Relaxed surfaces of LaInAu2Cd8 (I41/amd)

Miller indices refer to the conventional cell with roughly a = 11.8 Å, c = 7.5 Å. A slab's termination, or an adsorbate's site, needn't be the most stable one. Unless it was free, the lattice is the bulk crystal's, which may come from another functional.

A (110) slab (8 Au, 32 Cd, 4 In and 4 La atoms), relaxed in RPBE with the first 20 atoms held:
48
Lattice="7.7067 0 0 0 17.1679 0 0 0 24.224" pbc="T T F"
Cd 7.136 5.748 10.583
Cd 2.497 7.128 10.583
Cd 3.283 14.332 10.583
Cd 6.351 15.712 10.583
Cd 4.424 4.909 11.422
Cd 5.209 7.967 11.422
Cd 0.571 13.493 11.422
Cd 1.356 16.551 11.422
In 2.89 2.146 12.112
La 6.743 2.146 12.112
La 2.89 10.73 12.112
In 6.743 10.73 12.112
Cd 1.356 4.909 12.802
Cd 0.571 7.967 12.802
Cd 5.209 13.493 12.802
Cd 4.424 16.551 12.802
Cd 6.351 5.748 13.641
Cd 3.283 7.128 13.641
Cd 2.497 14.332 13.641
Cd 7.136 15.712 13.641
In 4.817 15.022 7.456
Cd 6.251 0.461 8.233
Cd 3.383 12.415 8.233
La 0.963 15.022 8.314
Cd 1.333 1.341 8.761
Cd 6.888 3.406 8.807
Cd 2.745 9.47 8.807
Cd 0.593 11.535 8.761
Cd 4.1 2.584 9.222
Cd 5.534 10.292 9.222
Au 6.073 13.173 9.303
Au 3.56 16.871 9.303
Au 1.688 3.941 10.154
Au 0.239 8.934 10.154
Au 1.688 0.351 14.069
Au 0.239 12.525 14.069
Au 3.56 4.589 14.921
Au 6.073 8.287 14.921
Cd 4.1 1.708 15.002
Cd 5.534 11.168 15.002
Cd 6.888 0.886 15.417
Cd 2.745 11.99 15.417
Cd 1.333 2.951 15.463
Cd 0.593 9.925 15.463
La 0.963 6.438 15.91
Cd 6.251 3.831 15.991
Cd 3.383 9.045 15.991
In 4.817 6.438 16.768

A (110) slab with H added as an adsorbate (8 Au, 32 Cd, 1 H, 4 In and 4 La atoms), relaxed in RPBE with the first 26 atoms held:
49
Lattice="7.7067 0 0 0 17.1679 0 0 0 24.224" pbc="T T F"
In 4.817 15.022 6.206
Cd 6.251 0.461 6.983
Cd 3.383 12.415 6.983
La 0.963 15.022 7.064
Cd 1.333 1.341 7.511
Cd 0.593 11.535 7.511
Cd 6.888 3.406 7.557
Cd 2.745 9.47 7.557
Cd 4.1 2.584 7.972
Cd 5.534 10.292 7.972
Au 6.073 13.173 8.053
Au 3.56 16.871 8.053
Au 1.688 3.941 8.904
Au 0.239 8.934 8.904
Cd 7.136 5.748 9.333
Cd 2.497 7.128 9.333
Cd 3.283 14.332 9.333
Cd 6.351 15.712 9.333
Cd 4.424 4.909 10.172
Cd 5.209 7.967 10.172
Cd 0.571 13.493 10.172
Cd 1.356 16.551 10.172
In 2.89 2.146 10.862
La 6.743 2.146 10.862
La 2.89 10.73 10.862
In 6.743 10.73 10.862
Cd 5.159 13.262 11.351
Cd 1.463 4.929 11.621
Cd 4.572 16.47 11.56
Cd 0.538 8.015 11.761
Cd 6.34 5.729 12.364
Cd 3.531 7.5 12.509
Au 0.879 12.067 12.741
Cd 2.308 14.581 12.711
Au 2.059 0.221 12.805
Au 3.783 4.579 13.34
Cd 7.042 16.937 13.358
Cd 4.505 1.67 13.576
Cd 6.799 14.064 13.94
Cd 1.585 2.725 14.039
Cd 3.573 12.037 13.962
Au 6.606 8.056 14.281
Cd 1.328 9.657 14.295
Cd 6.334 11.038 14.378
Cd 6.567 3.556 14.497
La 1.395 6.175 14.81
Cd 4.052 9.126 15.107
In 5.036 6.014 15.528
H 3.229 6.22 16.29

A (110) slab (8 Au, 32 Cd, 4 In and 4 La atoms), relaxed in RPBE with the first 26 atoms held:
48
Lattice="7.7067 0 0 0 17.1679 0 0 0 24.224" pbc="T T F"
In 4.817 15.022 6.206
Cd 6.251 0.461 6.983
Cd 3.383 12.415 6.983
La 0.963 15.022 7.064
Cd 1.333 1.341 7.511
Cd 0.593 11.535 7.511
Cd 6.888 3.406 7.557
Cd 2.745 9.47 7.557
Cd 4.1 2.584 7.972
Cd 5.534 10.292 7.972
Au 6.073 13.173 8.053
Au 3.56 16.871 8.053
Au 1.688 3.941 8.904
Au 0.239 8.934 8.904
Cd 7.136 5.748 9.333
Cd 2.497 7.128 9.333
Cd 3.283 14.332 9.333
Cd 6.351 15.712 9.333
Cd 4.424 4.909 10.172
Cd 5.209 7.967 10.172
Cd 0.571 13.493 10.172
Cd 1.356 16.551 10.172
In 2.89 2.146 10.862
La 6.743 2.146 10.862
La 2.89 10.73 10.862
In 6.743 10.73 10.862
Cd 5.156 13.252 11.39
Cd 1.442 4.904 11.62
Cd 4.634 16.466 11.617
Cd 0.535 7.969 11.686
Cd 6.3 5.689 12.402
Cd 3.525 7.515 12.516
Au 0.853 12.084 12.736
Cd 2.365 14.55 12.684
Au 2.11 0.193 12.809
Au 3.695 4.621 13.448
Cd 7.086 17.012 13.431
Cd 4.512 1.745 13.581
Cd 6.846 14.116 13.949
Cd 1.518 2.706 13.996
Cd 3.522 11.932 14.009
Au 6.55 8.1 14.152
Cd 1.313 9.645 14.199
Cd 6.285 11.031 14.379
Cd 6.544 3.631 14.602
La 1.249 6.21 14.714
Cd 3.96 8.996 15.245
In 4.982 6.104 15.563

A (110) slab with CO added as an adsorbate (8 Au, 1 C, 32 Cd, 4 In, 4 La and 1 O atoms), relaxed in RPBE with the first 26 atoms held:
50
Lattice="7.7067 0 0 0 17.1679 0 0 0 24.224" pbc="T T F"
In 4.817 15.022 6.206
Cd 6.251 0.461 6.983
Cd 3.383 12.415 6.983
La 0.963 15.022 7.064
Cd 1.333 1.341 7.511
Cd 0.593 11.535 7.511
Cd 6.888 3.406 7.557
Cd 2.745 9.47 7.557
Cd 4.1 2.584 7.972
Cd 5.534 10.292 7.972
Au 6.073 13.173 8.053
Au 3.56 16.871 8.053
Au 1.688 3.941 8.904
Au 0.239 8.934 8.904
Cd 7.136 5.748 9.333
Cd 2.497 7.128 9.333
Cd 3.283 14.332 9.333
Cd 6.351 15.712 9.333
Cd 4.424 4.909 10.172
Cd 5.209 7.967 10.172
Cd 0.571 13.493 10.172
Cd 1.356 16.551 10.172
In 2.89 2.146 10.862
La 6.743 2.146 10.862
La 2.89 10.73 10.862
In 6.743 10.73 10.862
Cd 5.245 13.299 11.168
Cd 4.517 16.438 11.638
Cd 1.388 4.817 11.68
Cd 0.384 7.968 11.718
Cd 6.247 5.747 12.433
Cd 3.27 7.247 12.372
Au 1.96 0.341 12.785
Au 0.997 12.148 12.757
Cd 2.091 14.761 13.055
Cd 4.95 9.472 13.326
Cd 6.973 17.056 13.458
Cd 4.448 1.751 13.592
Au 3.719 4.58 13.613
Cd 3.908 12.341 13.742
Cd 6.644 14.16 13.826
Cd 1.708 9.609 14.029
Cd 1.415 2.753 14.13
Cd 6.409 3.749 14.652
La 1.216 6.158 14.879
Cd 6.815 11.351 14.889
Au 6.99 8.458 15.074
In 4.765 6.734 15.358
C 1.534 7.633 17.05
O 1.663 8.233 18.031

A (210) slab (16 Au, 64 Cd, 8 In and 8 La atoms), relaxed in RPBE with the first 42 atoms held:
96
Lattice="7.7067 0 0 0 27.1449 0 0 0 26.3265" pbc="T T F"
Cd 2.497 6.958 11.581
Cd 1.356 20.53 11.581
Cd 6.351 0.125 11.673
Cd 5.209 13.698 11.673
Cd 4.424 2.496 11.766
Cd 7.136 16.068 11.766
Au 1.927 4.072 11.892
La 2.89 10.858 11.892
In 6.743 10.858 11.892
Au 1.927 17.644 11.892
La 0.963 24.43 11.892
In 4.817 24.43 11.892
Cd 7.136 5.648 12.017
Cd 4.424 19.22 12.017
Cd 5.209 8.018 12.111
Cd 6.351 21.591 12.111
Cd 1.356 1.186 12.203
Cd 2.497 14.758 12.203
Cd 4.424 5.118 13.077
Cd 7.136 18.69 13.077
Au 3.853 0 13.249
Au 0 13.572 13.249
Cd 0.571 8.455 13.42
Cd 3.283 22.027 13.42
Cd 5.209 12.387 14.295
Cd 6.351 25.959 14.295
Cd 1.356 5.554 14.387
Cd 2.497 19.127 14.387
Cd 3.283 7.924 14.481
Cd 0.571 21.497 14.481
In 2.89 2.714 14.606
La 6.743 2.714 14.606
Au 5.78 9.501 14.606
In 0.963 16.287 14.606
La 4.817 16.287 14.606
Au 5.78 23.073 14.606
Cd 0.571 11.077 14.732
Cd 3.283 24.649 14.732
Cd 2.497 13.447 14.825
Cd 1.356 27.019 14.825
Cd 6.351 6.615 14.917
Cd 5.209 20.187 14.917
Au 6.802 3.554 8.13
Au 4.758 17.126 8.13
Cd 3.113 11.314 8.507
Cd 0.741 24.886 8.507
Cd 5.032 1.375 8.583
Cd 6.528 14.947 8.583
In 1.167 5.369 8.728
In 2.686 18.942 8.728
Cd 0.264 0.643 8.751
Cd 2.492 8.147 8.826
Cd 3.589 14.216 8.751
Cd 1.362 21.719 8.826
Cd 5.216 9.177 9.133
Cd 0.335 10.286 9.108
Cd 6.344 22.749 9.133
Cd 3.518 23.859 9.108
Cd 2.441 2.68 9.248
Cd 1.412 16.252 9.248
Au 5.758 12.141 9.338
Au 5.802 25.714 9.338
La 4.804 5.444 9.441
La 6.756 19.016 9.441
Au 7.402 7.538 9.911
Au 4.158 21.11 9.911
Cd 0.806 13.189 10.067
Cd 3.048 26.762 10.067
Cd 7.16 2.974 10.889
Cd 4.4 16.546 10.889
Cd 3.337 10.572 16.027
Cd 0.517 24.144 16.027
Cd 4.487 0.594 16.436
Cd 7.073 14.167 16.436
Au 3.263 6.31 16.896
La 0.788 8.249 16.905
Au 0.59 19.882 16.896
La 3.066 21.821 16.905
Au 1.567 1.728 17.006
Au 2.286 15.3 17.006
Cd 1.064 4.619 17.373
Cd 6.426 11.101 17.352
Cd 4.307 13.214 17.444
Cd 2.79 18.191 17.373
Cd 5.134 24.673 17.352
Cd 7.253 26.787 17.444
In 5.03 8.448 17.49
In 6.53 22.02 17.49
Cd 3.841 3.484 17.627
Cd 0.012 17.056 17.627
Cd 1.43 12.322 17.705
Cd 2.423 25.894 17.705
Cd 6.059 5.599 17.771
Cd 5.501 19.171 17.771
Cd 6.648 2.522 18.027
Cd 4.912 16.094 18.027

A (210) slab (16 Au, 64 Cd, 8 In and 8 La atoms), relaxed in RPBE with the first 48 atoms held:
96
Lattice="7.7067 0 0 0 27.1449 0 0 0 26.3265" pbc="T T F"
Au 6.802 3.554 6.88
Au 4.758 17.126 6.88
Cd 5.032 1.375 7.333
Cd 3.113 11.314 7.257
Cd 6.528 14.947 7.333
Cd 0.741 24.886 7.257
Cd 0.264 0.643 7.501
In 1.167 5.369 7.478
Cd 3.589 14.216 7.501
In 2.686 18.942 7.478
Cd 2.492 8.147 7.576
Cd 1.362 21.719 7.576
Cd 5.216 9.177 7.883
Cd 0.335 10.286 7.858
Cd 6.344 22.749 7.883
Cd 3.518 23.859 7.858
Cd 2.441 2.68 7.998
Cd 1.412 16.252 7.998
Au 5.758 12.141 8.088
Au 5.802 25.714 8.088
La 4.804 5.444 8.191
La 6.756 19.016 8.191
Au 7.402 7.538 8.661
Au 4.158 21.11 8.661
Cd 0.806 13.189 8.817
Cd 3.048 26.762 8.817
Cd 7.16 2.974 9.639
Cd 4.4 16.546 9.639
Cd 2.497 6.958 10.331
Cd 1.356 20.53 10.331
Cd 6.351 0.125 10.423
Cd 5.209 13.698 10.423
Cd 4.424 2.496 10.516
Cd 7.136 16.068 10.516
Au 1.927 4.072 10.642
La 2.89 10.858 10.642
In 6.743 10.858 10.642
Au 1.927 17.644 10.642
La 0.963 24.43 10.642
In 4.817 24.43 10.642
Cd 7.136 5.648 10.767
Cd 4.424 19.22 10.767
Cd 5.209 8.018 10.861
Cd 6.351 21.591 10.861
Cd 1.356 1.186 10.953
Cd 2.497 14.758 10.953
Cd 4.424 5.118 11.827
Cd 7.136 18.69 11.827
Cd 0.543 8.497 11.915
Cd 3.31 22.07 11.915
Au 4.325 0.538 12.702
Au 7.235 14.111 12.702
La 6.77 2.657 13.101
Cd 5.171 12.203 13.098
La 4.79 16.229 13.101
Cd 6.389 25.776 13.098
Cd 3.327 8.029 13.236
Cd 0.527 21.602 13.236
Cd 1.368 5.645 13.288
Cd 2.486 19.217 13.288
In 2.894 2.946 13.354
Cd 0.473 11.258 13.362
In 0.959 16.518 13.354
Cd 3.38 24.831 13.362
Cd 2.408 13.447 13.508
Cd 1.446 27.019 13.508
Au 5.969 9.317 13.594
Au 5.591 22.889 13.594
Cd 6.172 6.364 13.802
Cd 5.388 19.937 13.802
Cd 3.254 10.584 14.686
Cd 0.6 24.156 14.686
Au 1.218 2.041 15.476
Au 2.635 15.614 15.476
La 0.637 8.365 15.558
La 3.217 21.937 15.558
Cd 4.201 0.706 15.663
Au 3.094 6.402 15.684
Cd 7.36 14.279 15.663
Au 0.759 19.975 15.684
Cd 4.286 13.35 16.074
Cd 7.274 26.923 16.074
Cd 6.301 11.194 16.178
Cd 5.259 24.767 16.178
Cd 0.805 4.85 16.339
In 4.872 8.532 16.346
Cd 3.049 18.422 16.339
In 6.688 22.105 16.346
Cd 1.433 12.035 16.479
Cd 2.42 25.607 16.479
Cd 3.516 3.589 16.567
Cd 0.337 17.162 16.567
Cd 6.36 2.677 16.69
Cd 5.2 16.25 16.69
Cd 5.784 5.696 16.767
Cd 5.776 19.268 16.767
